Relaxed structures from a DFT study of RuO(PhEt) adsorbed on Ru(10-11)

They can include metastable forms and reference structures, such as a clean host or a free molecule. Learned potentials proposed many of the starting structures, and made any amorphous part.

A slab (C8H10ORu97), relaxed in rev-vdW-DF2 with the first 48 atoms held:
116
Lattice="12.7002 0 0 -2.2867 12.4927 0 0 0 25" pbc="T T F"
Ru -0.196 1.928 6
Ru 6.154 1.928 6
Ru 1.54 4.01 6
Ru 7.89 4.01 6
Ru 3.275 6.092 6
Ru 9.625 6.092 6
Ru -1.339 8.174 6
Ru 5.011 8.174 6
Ru 0.396 10.256 6
Ru 6.746 10.256 6
Ru 2.132 12.338 6
Ru 8.482 12.338 6
Ru 2.401 1.528 6.343
Ru 8.751 1.528 6.343
Ru 4.136 3.61 6.343
Ru 10.486 3.61 6.343
Ru -0.478 5.692 6.343
Ru 5.872 5.692 6.343
Ru 1.257 7.774 6.343
Ru 7.607 7.774 6.343
Ru 2.993 9.856 6.343
Ru 9.343 9.856 6.343
Ru -1.622 11.938 6.343
Ru 4.728 11.938 6.343
Ru 4.419 1.61 8.058
Ru 10.769 1.61 8.058
Ru -0.196 3.692 8.058
Ru 6.154 3.692 8.058
Ru 1.54 5.774 8.058
Ru 7.89 5.774 8.058
Ru 3.275 7.856 8.058
Ru 9.625 7.856 8.058
Ru -1.339 9.939 8.058
Ru 5.011 9.939 8.058
Ru 0.396 12.021 8.058
Ru 6.746 12.021 8.058
Ru 0.665 1.21 8.401
Ru 7.015 1.21 8.401
Ru 2.401 3.292 8.401
Ru 8.751 3.292 8.401
Ru 4.136 5.374 8.401
Ru 10.486 5.374 8.401
Ru -0.478 7.456 8.401
Ru 5.872 7.456 8.401
Ru 1.257 9.539 8.401
Ru 7.607 9.539 8.401
Ru 2.993 11.621 8.401
Ru 9.343 11.621 8.401
Ru 2.67 1.29 10.148
Ru 4.414 3.37 10.122
Ru 6.154 5.47 10.129
Ru 7.902 7.546 10.104
Ru 9.621 9.625 10.144
Ru -1.348 11.713 10.146
Ru 4.996 11.706 10.147
Ru 9.027 1.305 10.165
Ru 10.759 3.379 10.161
Ru -0.208 5.469 10.157
Ru 1.545 7.536 10.168
Ru 3.285 9.615 10.165
Ru 5.271 0.902 10.474
Ru 11.622 0.901 10.478
Ru 0.654 2.989 10.484
Ru 7.003 3 10.49
Ru 2.4 5.056 10.483
Ru 8.735 5.065 10.483
Ru 4.14 7.126 10.498
Ru 10.469 7.148 10.482
Ru -0.486 9.227 10.473
Ru 5.88 9.217 10.469
Ru 1.255 11.309 10.472
Ru 7.593 11.311 10.483
Ru 7.319 0.948 12.139
Ru 0.96 0.953 12.143
Ru 2.699 3.036 12.126
Ru 10.803 5.136 12.133
Ru -0.188 7.202 12.137
Ru 1.522 9.325 12.129
Ru 7.917 9.287 12.118
Ru 3.304 11.373 12.139
Ru 9.646 11.38 12.138
Ru 9.062 3.02 12.164
Ru 4.368 5.048 12.199
Ru 6.237 7.275 12.153
Ru 3.531 0.567 12.423
Ru 9.896 0.563 12.431
Ru 5.246 2.617 12.407
Ru 11.638 2.658 12.43
Ru 0.656 4.753 12.429
Ru 10.496 8.937 12.419
Ru -0.494 10.994 12.424
Ru 5.86 10.993 12.425
Ru 6.985 4.649 12.517
Ru 2.348 6.827 12.548
Ru 8.773 6.824 12.545
Ru 4.13 8.957 12.552
Ru 4.782 6.697 13.98
O 3.23 7.865 14.046
C 8.198 4.463 14.347
C 8.941 5.722 14.444
H 8.778 3.528 14.468
C 6.802 4.429 14.708
C 8.202 6.937 14.685
H 9.992 5.669 14.752
H 6.367 3.462 14.977
H 8.764 7.804 15.046
C 6.81 6.885 15.165
C 6.159 5.615 15.274
H 6.644 8.988 15.551
C 6.381 8.04 16.05
H 5.45 5.447 16.099
H 5.282 8.048 16.177
C 7.035 7.969 17.44
H 8.132 8.002 17.363
H 6.761 7.038 17.959
H 6.71 8.816 18.059

A slab (C8H10ORu97), relaxed in rev-vdW-DF2 with the first 48 atoms held:
116
Lattice="12.7002 0 0 -2.2867 12.4927 0 0 0 25" pbc="T T F"
Ru -0.196 1.928 6
Ru 6.154 1.928 6
Ru 1.54 4.01 6
Ru 7.89 4.01 6
Ru 3.275 6.092 6
Ru 9.625 6.092 6
Ru -1.339 8.174 6
Ru 5.011 8.174 6
Ru 0.396 10.256 6
Ru 6.746 10.256 6
Ru 2.132 12.338 6
Ru 8.482 12.338 6
Ru 2.401 1.528 6.343
Ru 8.751 1.528 6.343
Ru 4.136 3.61 6.343
Ru 10.486 3.61 6.343
Ru -0.478 5.692 6.343
Ru 5.872 5.692 6.343
Ru 1.257 7.774 6.343
Ru 7.607 7.774 6.343
Ru 2.993 9.856 6.343
Ru 9.343 9.856 6.343
Ru -1.622 11.938 6.343
Ru 4.728 11.938 6.343
Ru 4.419 1.61 8.058
Ru 10.769 1.61 8.058
Ru -0.196 3.692 8.058
Ru 6.154 3.692 8.058
Ru 1.54 5.774 8.058
Ru 7.89 5.774 8.058
Ru 3.275 7.856 8.058
Ru 9.625 7.856 8.058
Ru -1.339 9.939 8.058
Ru 5.011 9.939 8.058
Ru 0.396 12.021 8.058
Ru 6.746 12.021 8.058
Ru 0.665 1.21 8.401
Ru 7.015 1.21 8.401
Ru 2.401 3.292 8.401
Ru 8.751 3.292 8.401
Ru 4.136 5.374 8.401
Ru 10.486 5.374 8.401
Ru -0.478 7.456 8.401
Ru 5.872 7.456 8.401
Ru 1.257 9.539 8.401
Ru 7.607 9.539 8.401
Ru 2.993 11.621 8.401
Ru 9.343 11.621 8.401
Ru 9.039 1.307 10.127
Ru 10.765 3.391 10.134
Ru -0.199 5.465 10.143
Ru 6.139 5.473 10.147
Ru 1.529 7.54 10.146
Ru 3.276 9.615 10.126
Ru 2.676 1.287 10.181
Ru 4.421 3.374 10.155
Ru 7.882 7.55 10.155
Ru 9.6 9.622 10.152
Ru -1.349 11.706 10.153
Ru 5.004 11.702 10.152
Ru 5.281 0.906 10.479
Ru 11.619 0.899 10.483
Ru 0.669 2.974 10.48
Ru 7.012 2.976 10.469
Ru 2.399 5.041 10.49
Ru 8.747 5.069 10.476
Ru 4.132 7.145 10.488
Ru 10.483 7.14 10.478
Ru -0.491 9.233 10.486
Ru 5.857 9.234 10.482
Ru 1.239 11.305 10.464
Ru 7.579 11.313 10.492
Ru 9.062 3.064 12.133
Ru 4.454 5.143 12.137
Ru 10.786 5.141 12.147
Ru -0.175 7.207 12.149
Ru 1.573 9.28 12.121
Ru 9.608 11.345 12.128
Ru 0.914 0.916 12.187
Ru 7.377 1.021 12.201
Ru 2.755 3.046 12.207
Ru 6.173 7.212 12.15
Ru 7.875 9.289 12.153
Ru 3.211 11.345 12.153
Ru 9.938 0.612 12.412
Ru 11.595 2.69 12.44
Ru 0.662 4.782 12.441
Ru 7.018 4.759 12.41
Ru 2.398 6.848 12.421
Ru 8.746 6.832 12.431
Ru 4.119 8.901 12.419
Ru 10.46 8.892 12.418
Ru -0.508 10.905 12.421
Ru 5.394 2.714 12.465
Ru 5.83 11.015 12.515
Ru 3.503 0.475 12.604
O 5.186 12.401 13.906
Ru 5.625 0.644 13.989
C 0.574 2.08 14.097
C 1.575 3.158 14.127
C 0.994 0.713 14.332
C 2.97 2.828 14.351
H 12.254 2.34 14.484
H 1.235 4.144 14.523
C 2.398 0.362 14.584
C 3.381 1.421 14.573
H 0.242 0.018 14.718
H 3.61 3.6 14.788
H -0.194 10.74 14.919
H 4.233 1.299 15.32
H 1.427 11.314 15.312
C 0.361 11.589 15.38
C -0.069 11.736 16.845
H -1.142 11.962 16.928
H 2.775 0.057 17.334
H 0.126 10.807 17.398

A slab (C8H10ORu97), relaxed in rev-vdW-DF2 with the first 48 atoms held:
116
Lattice="12.7002 0 0 -2.2867 12.4927 0 0 0 25" pbc="T T F"
Ru -0.196 1.928 6
Ru 6.154 1.928 6
Ru 1.54 4.01 6
Ru 7.89 4.01 6
Ru 3.275 6.092 6
Ru 9.625 6.092 6
Ru -1.339 8.174 6
Ru 5.011 8.174 6
Ru 0.396 10.256 6
Ru 6.746 10.256 6
Ru 2.132 12.338 6
Ru 8.482 12.338 6
Ru 2.401 1.528 6.343
Ru 8.751 1.528 6.343
Ru 4.136 3.61 6.343
Ru 10.486 3.61 6.343
Ru -0.478 5.692 6.343
Ru 5.872 5.692 6.343
Ru 1.257 7.774 6.343
Ru 7.607 7.774 6.343
Ru 2.993 9.856 6.343
Ru 9.343 9.856 6.343
Ru -1.622 11.938 6.343
Ru 4.728 11.938 6.343
Ru 4.419 1.61 8.058
Ru 10.769 1.61 8.058
Ru -0.196 3.692 8.058
Ru 6.154 3.692 8.058
Ru 1.54 5.774 8.058
Ru 7.89 5.774 8.058
Ru 3.275 7.856 8.058
Ru 9.625 7.856 8.058
Ru -1.339 9.939 8.058
Ru 5.011 9.939 8.058
Ru 0.396 12.021 8.058
Ru 6.746 12.021 8.058
Ru 0.665 1.21 8.401
Ru 7.015 1.21 8.401
Ru 2.401 3.292 8.401
Ru 8.751 3.292 8.401
Ru 4.136 5.374 8.401
Ru 10.486 5.374 8.401
Ru -0.478 7.456 8.401
Ru 5.872 7.456 8.401
Ru 1.257 9.539 8.401
Ru 7.607 9.539 8.401
Ru 2.993 11.621 8.401
Ru 9.343 11.621 8.401
Ru 2.67 1.288 10.148
Ru 4.414 3.368 10.124
Ru 6.149 5.47 10.113
Ru 7.903 7.547 10.093
Ru 9.625 9.627 10.138
Ru -1.345 11.713 10.146
Ru 4.995 11.705 10.149
Ru 9.023 1.308 10.167
Ru 10.75 3.384 10.171
Ru -0.213 5.469 10.162
Ru 1.544 7.533 10.173
Ru 3.288 9.613 10.17
Ru 5.272 0.898 10.478
Ru 11.62 0.905 10.478
Ru 0.645 2.988 10.483
Ru 7 3 10.497
Ru 2.388 5.056 10.477
Ru 8.728 5.065 10.494
Ru 4.138 7.129 10.492
Ru 10.465 7.142 10.496
Ru -0.483 9.222 10.475
Ru 5.886 9.226 10.46
Ru 1.259 11.306 10.473
Ru 7.595 11.321 10.481
Ru 0.964 0.949 12.143
Ru 7.314 0.942 12.142
Ru 2.696 3.035 12.121
Ru -0.176 7.202 12.145
Ru 6.264 7.294 12.132
Ru 1.526 9.319 12.128
Ru 7.919 9.306 12.11
Ru 3.31 11.359 12.144
Ru 9.651 11.384 12.137
Ru 9.047 3.019 12.18
Ru 4.345 5.028 12.182
Ru 10.803 5.13 12.173
Ru 3.535 0.566 12.422
Ru 9.892 0.56 12.429
Ru 5.243 2.613 12.411
Ru 11.64 2.646 12.43
Ru 0.661 4.748 12.43
Ru 10.5 8.944 12.414
Ru -0.487 10.997 12.425
Ru 5.859 10.988 12.427
Ru 6.964 4.703 12.509
Ru 8.791 6.855 12.531
Ru 2.353 6.823 12.566
Ru 4.138 8.913 12.572
Ru 4.832 6.662 13.917
O 3.274 7.84 14.076
C 8.299 4.428 14.237
C 9.256 5.546 14.248
H 8.723 3.41 14.397
H 10.318 5.285 14.439
C 6.947 4.642 14.706
C 8.806 6.83 14.75
H 9.553 7.572 15.044
H 6.385 3.776 15.064
C 6.522 5.957 15.203
C 7.474 7.032 15.204
H 7.502 9.169 15.241
C 7.14 8.338 15.873
H 6.046 8.456 15.941
H 5.824 5.949 16.061
H 8.861 8.386 17.227
C 7.765 8.444 17.274
H 7.496 9.403 17.737
H 7.409 7.635 17.929

A slab (C8H10ORu97), relaxed in rev-vdW-DF2 with the first 48 atoms held:
116
Lattice="12.7002 0 0 -2.2867 12.4927 0 0 0 25" pbc="T T F"
Ru -0.196 1.928 6
Ru 6.154 1.928 6
Ru 1.54 4.01 6
Ru 7.89 4.01 6
Ru 3.275 6.092 6
Ru 9.625 6.092 6
Ru -1.339 8.174 6
Ru 5.011 8.174 6
Ru 0.396 10.256 6
Ru 6.746 10.256 6
Ru 2.132 12.338 6
Ru 8.482 12.338 6
Ru 2.401 1.528 6.343
Ru 8.751 1.528 6.343
Ru 4.136 3.61 6.343
Ru 10.486 3.61 6.343
Ru -0.478 5.692 6.343
Ru 5.872 5.692 6.343
Ru 1.257 7.774 6.343
Ru 7.607 7.774 6.343
Ru 2.993 9.856 6.343
Ru 9.343 9.856 6.343
Ru -1.622 11.938 6.343
Ru 4.728 11.938 6.343
Ru 4.419 1.61 8.058
Ru 10.769 1.61 8.058
Ru -0.196 3.692 8.058
Ru 6.154 3.692 8.058
Ru 1.54 5.774 8.058
Ru 7.89 5.774 8.058
Ru 3.275 7.856 8.058
Ru 9.625 7.856 8.058
Ru -1.339 9.939 8.058
Ru 5.011 9.939 8.058
Ru 0.396 12.021 8.058
Ru 6.746 12.021 8.058
Ru 0.665 1.21 8.401
Ru 7.015 1.21 8.401
Ru 2.401 3.292 8.401
Ru 8.751 3.292 8.401
Ru 4.136 5.374 8.401
Ru 10.486 5.374 8.401
Ru -0.478 7.456 8.401
Ru 5.872 7.456 8.401
Ru 1.257 9.539 8.401
Ru 7.607 9.539 8.401
Ru 2.993 11.621 8.401
Ru 9.343 11.621 8.401
Ru 2.696 1.298 10.107
Ru 4.415 3.38 10.145
Ru -0.209 5.458 10.148
Ru 6.146 5.467 10.146
Ru 7.877 7.536 10.148
Ru 9.621 9.616 10.123
Ru -1.34 11.717 10.128
Ru 9.039 1.288 10.17
Ru 10.777 3.369 10.164
Ru 1.533 7.552 10.165
Ru 3.265 9.625 10.162
Ru 4.999 11.715 10.158
Ru 5.262 0.901 10.485
Ru 11.634 0.881 10.498
Ru 0.672 2.97 10.468
Ru 7.008 2.979 10.473
Ru 2.387 5.067 10.48
Ru 8.748 5.062 10.472
Ru 4.128 7.148 10.478
Ru 10.478 7.148 10.475
Ru -0.491 9.246 10.49
Ru 5.859 9.235 10.485
Ru 1.241 11.311 10.483
Ru 7.604 11.301 10.48
Ru 7.307 0.955 12.138
Ru 2.716 3.042 12.114
Ru 9.013 3.078 12.128
Ru 4.439 5.135 12.138
Ru 10.795 5.129 12.139
Ru -0.175 7.196 12.139
Ru 6.167 7.199 12.143
Ru 7.905 9.284 12.125
Ru 3.31 11.382 12.136
Ru 1.033 1.029 12.159
Ru 1.566 9.268 12.164
Ru 9.571 11.291 12.191
Ru 5.293 2.692 12.419
Ru 0.65 4.747 12.421
Ru 6.999 4.748 12.424
Ru 2.401 6.811 12.43
Ru 8.738 6.813 12.423
Ru 4.144 8.904 12.429
Ru 10.453 8.861 12.407
Ru 5.864 11 12.431
Ru 11.618 2.708 12.55
Ru -0.512 10.901 12.513
Ru 3.571 0.581 12.551
Ru 9.852 0.583 12.557
Ru 12.262 0.457 13.967
O 10.718 1.638 14.057
C 0.695 10.712 14.344
C 1.463 11.954 14.437
H 1.254 9.765 14.474
C 3.046 0.694 14.706
C -0.703 10.714 14.7
H 2.515 11.878 14.736
H 0.86 3.457 14.82
H -1.164 9.761 14.973
H 3.643 1.534 15.074
C 1.664 0.67 15.204
C -1.318 11.915 15.269
H 2.549 3.387 15.371
C 1.507 3.217 15.683
H -2.026 11.757 16.098
C 1.266 1.785 16.155
H 0.208 1.662 16.447
H 1.278 3.931 16.487
H 1.85 1.618 17.084
